Relaxed structures: Fm-3m CdO(100) on Pnma MoO3(100)

5 cells of CdO(100) on 4 of MoO3(100), with [031] along [010]; the film is strained by +4.9% and −0.9% in the plane and −1.5% along its normal. The learned potential PET-MAD placed the film on the substrate, for up to three pairs of terminations. DFT then relaxed up to 6 Å on each side of the interface, with the rest of the substrate held and the rest of the film rigid, and the same atoms of each slab alone.

The interface (50 Cd, 24 Mo and 122 O atoms), relaxed in r2SCAN+rVV10:
196
Lattice="7.3737 0 0 0 7.8029 0 0 0 57.6" pbc="T T F"
O 0.919 0.112 7.186
O 4.606 0.112 7.186
O 0.919 4.014 7.186
O 4.606 4.014 7.186
Mo 0.919 0.282 8.842
Mo 4.606 0.282 8.842
Mo 0.919 4.184 8.842
Mo 4.606 4.184 8.842
O 0.918 2.015 9.059
O 4.605 2.015 9.059
O 0.918 5.917 9.059
O 4.605 5.917 9.059
O 2.762 3.886 9.383
O 6.449 3.886 9.383
O 2.762 7.787 9.383
O 6.449 7.787 9.383
O 0.917 0.001 11.22
O 4.604 0.001 11.22
O 0.917 3.903 11.22
O 4.604 3.903 11.22
O 2.76 1.88 11.52
O 6.447 1.88 11.52
O 2.76 5.781 11.52
O 6.447 5.781 11.52
Mo 2.764 3.609 11.748
Mo 6.451 3.609 11.748
Mo 2.764 7.51 11.748
Mo 6.451 7.51 11.748
O 2.765 3.767 13.413
O 6.452 3.767 13.413
O 2.765 7.669 13.413
O 6.452 7.669 13.413
O 0.922 1.817 14.007
O 4.609 1.817 14.007
O 0.922 5.718 14.007
O 4.609 5.718 14.007
Mo 0.922 1.651 15.673
Mo 4.609 1.651 15.673
Mo 0.922 5.553 15.673
Mo 4.609 5.553 15.673
O 0.922 3.819 15.896
O 4.609 3.819 15.896
O 0.922 7.721 15.896
O 4.609 7.721 15.896
O 2.765 1.95 16.204
O 6.452 1.95 16.204
O 2.765 5.852 16.204
O 6.452 5.852 16.204
O 0.922 1.951 18.024
O 4.609 1.951 18.024
O 0.922 5.853 18.024
O 4.609 5.853 18.024
O 2.765 0.082 18.332
O 6.452 0.082 18.332
O 2.765 3.984 18.332
O 6.452 3.984 18.332
Mo 2.765 2.25 18.555
Mo 6.452 2.25 18.555
Mo 2.765 6.152 18.555
Mo 6.452 6.152 18.555
O 2.765 2.085 20.221
O 6.452 2.085 20.221
O 2.765 5.986 20.221
O 6.452 5.986 20.221
O 0.922 0.134 20.816
O 4.609 0.134 20.816
O 0.922 4.035 20.816
O 4.609 4.035 20.816
Mo 0.912 0.306 22.477
Mo 4.596 0.309 22.477
Mo 0.935 4.206 22.477
Mo 4.62 4.208 22.478
O 0.92 2.037 22.698
O 4.61 2.038 22.689
O 0.924 5.937 22.699
O 4.611 5.938 22.693
O 2.751 0.016 23
O 6.443 0.025 23.025
O 2.775 3.899 23.009
O 6.468 3.915 23.022
O 0.957 3.885 24.843
O 4.637 3.873 24.782
O 4.576 7.8 24.799
O 0.908 7.794 24.853
O 2.767 5.764 25.087
O 6.454 5.814 25.13
O 2.769 1.865 25.228
O 6.463 1.908 25.239
Mo 2.817 3.623 25.351
Mo 6.487 3.675 25.355
Mo 2.737 7.502 25.358
Mo 6.408 7.563 25.357
O 2.977 3.831 27.016
O 6.486 3.944 27.02
O 2.727 7.541 27.043
O 6.248 7.69 27.031
Cd 5.386 0.249 29.371
Cd 0.955 1.802 29.42
Cd 3.891 3.37 29.373
Cd 6.84 4.923 29.367
O 4.634 5.708 29.399
Cd 2.436 6.479 29.369
O 0.282 7.253 29.45
O 3.175 1.129 29.457
O 6.114 2.5 29.451
O 1.625 4.15 29.457
O 5.38 0.223 31.706
Cd 3.173 1.029 31.692
O 0.953 1.801 31.731
Cd 6.109 2.579 31.691
O 3.904 3.387 31.709
Cd 1.683 4.15 31.693
O 6.837 4.921 31.707
Cd 4.641 5.706 31.678
O 2.443 6.49 31.708
Cd 0.223 7.256 31.69
Cd 5.378 0.24 33.989
O 3.166 1.021 33.989
Cd 0.954 1.801 33.989
O 6.116 2.581 33.989
Cd 3.904 3.361 33.989
O 1.691 4.142 33.989
Cd 6.853 4.922 33.989
O 4.641 5.702 33.989
Cd 2.429 6.483 33.989
O 0.217 7.263 33.989
O 5.378 0.24 36.305
Cd 3.166 1.021 36.305
O 0.954 1.801 36.305
Cd 6.116 2.581 36.305
O 3.904 3.361 36.305
Cd 1.691 4.142 36.305
O 6.853 4.922 36.305
Cd 4.641 5.702 36.305
O 2.429 6.483 36.305
Cd 0.217 7.263 36.305
Cd 5.378 0.24 38.622
O 3.166 1.021 38.622
Cd 0.954 1.801 38.622
O 6.116 2.581 38.622
Cd 3.904 3.361 38.622
O 1.691 4.142 38.622
Cd 6.853 4.922 38.622
O 4.641 5.702 38.622
Cd 2.429 6.483 38.622
O 0.217 7.263 38.622
O 5.378 0.24 40.938
Cd 3.166 1.021 40.938
O 0.954 1.801 40.938
Cd 6.116 2.581 40.938
O 3.904 3.361 40.938
Cd 1.691 4.142 40.938
O 6.853 4.922 40.938
Cd 4.641 5.702 40.938
O 2.429 6.483 40.938
Cd 0.217 7.263 40.938
Cd 5.378 0.24 43.255
O 3.166 1.021 43.255
Cd 0.954 1.801 43.255
O 6.116 2.581 43.255
Cd 3.904 3.361 43.255
O 1.691 4.142 43.255
Cd 6.853 4.922 43.255
O 4.641 5.702 43.255
Cd 2.429 6.483 43.255
O 0.217 7.263 43.255
O 5.378 0.24 45.571
Cd 3.166 1.021 45.571
O 0.954 1.801 45.571
Cd 6.116 2.581 45.571
O 3.904 3.361 45.571
Cd 1.691 4.142 45.571
O 6.853 4.922 45.571
Cd 4.641 5.702 45.571
O 2.429 6.483 45.571
Cd 0.217 7.263 45.571
Cd 5.377 0.241 47.878
O 3.16 1.021 47.87
Cd 0.953 1.802 47.878
O 6.109 2.582 47.87
Cd 3.902 3.363 47.878
O 1.685 4.143 47.87
Cd 6.852 4.923 47.878
O 4.635 5.703 47.87
Cd 2.428 6.484 47.878
O 0.21 7.264 47.87
O 5.381 0.238 50.182
Cd 3.169 1.02 50.169
O 0.956 1.799 50.182
Cd 6.119 2.581 50.169
O 3.906 3.359 50.182
Cd 1.695 4.141 50.169
O 6.855 4.92 50.182
Cd 4.644 5.702 50.169
O 2.431 6.481 50.182
Cd 0.22 7.262 50.169

The strained slab of Fm-3m CdO(100) alone (50 Cd and 50 O atoms), relaxed in r2SCAN+rVV10:
100
Lattice="7.3737 0 0 0 7.8029 0 0 0 34.56" pbc="T T F"
Cd 5.384 0.214 6.897
O 3.17 0.998 6.884
Cd 0.96 1.775 6.897
O 6.12 2.559 6.884
Cd 3.909 3.336 6.897
O 1.695 4.119 6.884
Cd 6.858 4.896 6.897
O 4.645 5.68 6.884
Cd 2.434 6.457 6.897
O 0.221 7.24 6.884
O 5.383 0.218 9.191
Cd 3.17 0.994 9.182
O 0.958 1.779 9.191
Cd 6.119 2.555 9.182
O 3.908 3.339 9.191
Cd 1.695 4.115 9.182
O 6.857 4.9 9.191
Cd 4.645 5.676 9.182
O 2.433 6.46 9.191
Cd 0.22 7.237 9.182
Cd 5.383 0.217 11.482
O 3.171 0.998 11.482
Cd 0.959 1.778 11.482
O 6.121 2.558 11.482
Cd 3.909 3.338 11.482
O 1.696 4.119 11.482
Cd 6.858 4.899 11.482
O 4.646 5.679 11.482
Cd 2.434 6.46 11.482
O 0.222 7.24 11.482
O 5.383 0.217 13.799
Cd 3.171 0.998 13.799
O 0.959 1.778 13.799
Cd 6.121 2.558 13.799
O 3.909 3.338 13.799
Cd 1.696 4.119 13.799
O 6.858 4.899 13.799
Cd 4.646 5.679 13.799
O 2.434 6.46 13.799
Cd 0.222 7.24 13.799
Cd 5.383 0.217 16.115
O 3.171 0.998 16.115
Cd 0.959 1.778 16.115
O 6.121 2.558 16.115
Cd 3.909 3.338 16.115
O 1.696 4.119 16.115
Cd 6.858 4.899 16.115
O 4.646 5.679 16.115
Cd 2.434 6.46 16.115
O 0.222 7.24 16.115
O 5.383 0.217 18.432
Cd 3.171 0.998 18.432
O 0.959 1.778 18.432
Cd 6.121 2.558 18.432
O 3.909 3.338 18.432
Cd 1.696 4.119 18.432
O 6.858 4.899 18.432
Cd 4.646 5.679 18.432
O 2.434 6.46 18.432
Cd 0.222 7.24 18.432
Cd 5.383 0.217 20.748
O 3.171 0.998 20.748
Cd 0.959 1.778 20.748
O 6.121 2.558 20.748
Cd 3.909 3.338 20.748
O 1.696 4.119 20.748
Cd 6.858 4.899 20.748
O 4.646 5.679 20.748
Cd 2.434 6.46 20.748
O 0.222 7.24 20.748
O 5.383 0.217 23.065
Cd 3.171 0.998 23.065
O 0.959 1.778 23.065
Cd 6.121 2.558 23.065
O 3.909 3.338 23.065
Cd 1.696 4.119 23.065
O 6.858 4.899 23.065
Cd 4.646 5.679 23.065
O 2.434 6.46 23.065
Cd 0.222 7.24 23.065
Cd 5.382 0.218 25.372
O 3.165 0.998 25.363
Cd 0.958 1.779 25.372
O 6.114 2.559 25.363
Cd 3.907 3.34 25.372
O 1.69 4.12 25.363
Cd 6.857 4.9 25.372
O 4.639 5.68 25.363
Cd 2.433 6.461 25.372
O 0.215 7.241 25.363
O 5.386 0.215 27.676
Cd 3.174 0.997 27.662
O 0.961 1.776 27.676
Cd 6.124 2.558 27.662
O 3.911 3.336 27.676
Cd 1.7 4.118 27.662
O 6.86 4.897 27.676
Cd 4.649 5.679 27.662
O 2.436 6.457 27.676
Cd 0.225 7.239 27.662
